Relaxed surfaces of Y3MnNi8 (R3m)

Miller indices refer to the conventional cell with roughly a = 5.0 Å, c = 24.5 Å. A slab's termination, or an adsorbate's site, needn't be the most stable one. Unless it was free, the lattice is the bulk crystal's, which may come from another functional.

A (0001) slab (4 Mn, 32 Ni and 12 Y atoms, net moment 24.7 μB), relaxed in r2SCAN with the first 22 atoms held:
48
Lattice="4.9505 0 0 0 8.5746 0 0 0 31.529" pbc="T T F"
Y 0 0 12.093
Y 2.475 4.287 12.093
Ni 1.226 2.15 13.698
Ni 3.724 2.15 13.698
Ni 0 4.274 13.698
Ni 1.249 6.437 13.698
Ni 3.702 6.437 13.698
Ni 2.475 8.561 13.698
Y 0 0 15.219
Y 2.475 4.287 15.219
Ni 0 2.858 15.764
Ni 2.475 7.145 15.764
Y 2.475 1.429 16.463
Y 0 5.716 16.463
Ni 0 1.418 17.834
Ni 1.247 3.578 17.834
Ni 3.704 3.578 17.834
Ni 2.475 5.706 17.834
Ni 1.228 7.865 17.834
Ni 3.722 7.865 17.834
Mn 2.475 1.429 19.426
Mn 0 5.716 19.426
Ni 0 0.014 7.884
Y 2.475 7.157 8.239
Y 0 2.851 8.313
Ni 1.241 4.992 9.748
Ni 3.709 4.992 9.748
Ni 0 7.124 9.732
Ni 1.251 0.73 9.757
Ni 3.699 0.73 9.757
Ni 2.475 2.866 9.772
Mn 0 2.859 11.237
Mn 2.475 7.145 11.189
Ni 2.475 1.432 11.711
Ni 0 5.713 11.695
Ni 2.475 4.292 19.813
Ni 0 8.571 19.793
Y 0 2.864 20.236
Y 2.475 7.14 20.209
Ni 0 7.116 21.748
Ni 1.247 0.707 21.754
Ni 3.704 0.707 21.754
Ni 2.475 2.861 21.795
Ni 1.217 5.027 21.779
Ni 3.733 5.027 21.779
Y 0 2.769 23.448
Y 2.475 7.213 23.371
Ni 2.475 1.405 23.647

A (0001) slab (2 Mn, 16 Ni and 6 Y atoms, net moment 12.4 μB), relaxed in r2SCAN with the first 10 atoms held:
24
Lattice="4.9505 0 0 -2.4753 4.2873 0 0 0 30.8301" pbc="T T F"
Ni 0 1.416 12.999
Ni -1.249 3.579 12.999
Ni 1.249 3.579 12.999
Y 2.475 1.429 14.52
Ni 0 0 15.066
Y 0 2.858 15.764
Ni 1.247 0.72 17.135
Ni 3.704 0.72 17.135
Ni 2.475 2.847 17.135
Mn 0 2.858 18.727
Y 0 0 7.697
Ni 2.475 0.001 9.062
Ni 1.239 2.143 9.062
Ni 3.712 2.143 9.062
Mn 0 0 10.582
Ni 0 2.858 11.001
Y 2.475 1.429 11.405
Ni 2.475 1.429 19.096
Y 0 0 19.539
Ni -1.229 2.149 21.065
Ni 1.229 2.149 21.065
Ni 0 4.277 21.065
Y 0 0 22.82
Ni 0 2.858 22.935

A (10-11) slab (3 Mn, 24 Ni and 9 Y atoms, net moment 17.4 μB), relaxed in r2SCAN with the first 12 atoms held:
36
Lattice="4.9505 0 0 -2.4753 8.2394 0 0 0 27.1703" pbc="T T F"
Y 2.475 3.826 11.872
Ni 0 2.331 12.149
Ni -1.247 6.525 12.117
Ni 1.247 6.525 12.117
Y 2.475 0.748 12.414
Ni 0 4.612 13.185
Mn 0 0.226 13.957
Ni 1.226 2.7 14.241
Ni 3.724 2.7 14.241
Ni 0 6.899 14.244
Y 2.475 5.548 14.471
Ni 2.475 0.854 15.298
Y 0 3.3 7.408
Ni 2.475 1.577 8.047
Y 0 0.017 8.097
Ni -1.188 5.77 8.106
Ni 1.188 5.77 8.106
Ni 2.475 3.854 8.895
Mn 0 7.68 9.745
Ni 1.217 1.978 9.977
Ni 3.734 1.978 9.977
Ni 2.475 6.171 10.054
Y 0 4.728 10.282
Ni 0 0.121 11.031
Y 0 4.618 16.142
Ni 2.475 3.107 16.326
Ni -1.198 7.24 16.399
Ni 1.198 7.24 16.399
Y 0 1.498 16.57
Ni 2.475 5.386 17.507
Mn 2.475 1.091 18.263
Ni 1.24 3.454 18.349
Ni 3.71 3.454 18.349
Ni 2.475 7.696 18.383
Y 0 6.246 18.901
Ni 0 1.59 19.207

A (01-12) slab (3 Mn, 24 Ni and 9 Y atoms, net moment 18.2 μB), relaxed in r2SCAN with the first 12 atoms held:
36
Lattice="4.9505 0 0 0 8.6032 0 0 0 25.9635" pbc="T T F"
Y 2.475 7.183 11.694
Y 0 3.177 11.798
Ni 0 0.09 12.239
Ni 2.475 4.466 12.263
Y 2.475 1.528 12.732
Mn 0 5.971 12.782
Ni 1.226 7.987 14.243
Ni 3.724 7.987 14.243
Ni 0 1.568 14.261
Ni 1.247 3.759 14.27
Ni 3.704 3.759 14.27
Ni 2.475 5.86 14.258
Y 0 8.423 7.532
Y 2.475 4.925 7.585
Ni 2.475 1.438 8.25
Ni 0 5.917 8.279
Y 0 2.947 8.633
Mn 2.475 7.532 8.926
Ni 2.475 3.025 10.127
Ni 1.221 0.825 10.194
Ni 3.73 0.825 10.194
Ni 1.245 5.174 10.18
Ni 3.705 5.174 10.18
Ni 0 7.309 10.209
Y 0 5.797 15.746
Y 2.475 1.69 15.83
Ni 0 3.034 16.255
Ni 2.475 7.282 16.253
Mn 2.475 4.475 17.131
Y 0 0.129 17.175
Ni 0 4.453 18.131
Ni 2.475 0.141 18.23
Ni 1.27 2.406 18.195
Ni 3.68 2.406 18.195
Ni 1.275 6.501 18.171
Ni 3.676 6.501 18.171

A (10-14) slab (3 Mn, 24 Ni and 9 Y atoms, net moment 18.3 μB), relaxed in r2SCAN with the first 14 atoms held:
36
Lattice="4.9505 0 0 0 9.9258 0 0 0 25.6346" pbc="T T F"
Y 2.475 7.692 10.975
Y 2.475 2.473 11.155
Ni 1.228 0.118 11.934
Ni 3.722 0.118 11.934
Ni 1.226 5.016 11.978
Ni 3.724 5.016 11.978
Mn 0 2.657 12.774
Y 0 7.497 12.86
Ni 2.475 1.361 13.699
Ni 2.475 3.795 13.72
Ni 2.475 6.262 13.746
Ni 2.475 8.766 13.714
Y 0 0.235 14.48
Y 0 4.942 14.66
Y 0 0.151 7.647
Ni 1.285 2.4 8.635
Ni 3.665 2.4 8.635
Ni 1.279 7.762 8.569
Ni 3.671 7.762 8.569
Y 2.475 5.044 8.96
Mn 2.475 0.159 9.373
Ni 0 6.299 10.129
Ni 0 3.813 10.205
Ni 0 8.871 10.211
Ni 0 1.32 10.285
Ni 1.234 7.521 15.421
Ni 3.717 7.521 15.421
Ni 1.275 2.556 15.45
Ni 3.675 2.556 15.45
Mn 2.475 5.523 16.364
Y 2.475 9.734 16.641
Ni 0 6.266 17.028
Ni 0 8.818 17.006
Ni 0 1.357 17.132
Ni 0 3.897 17.075
Y 2.475 2.943 17.928
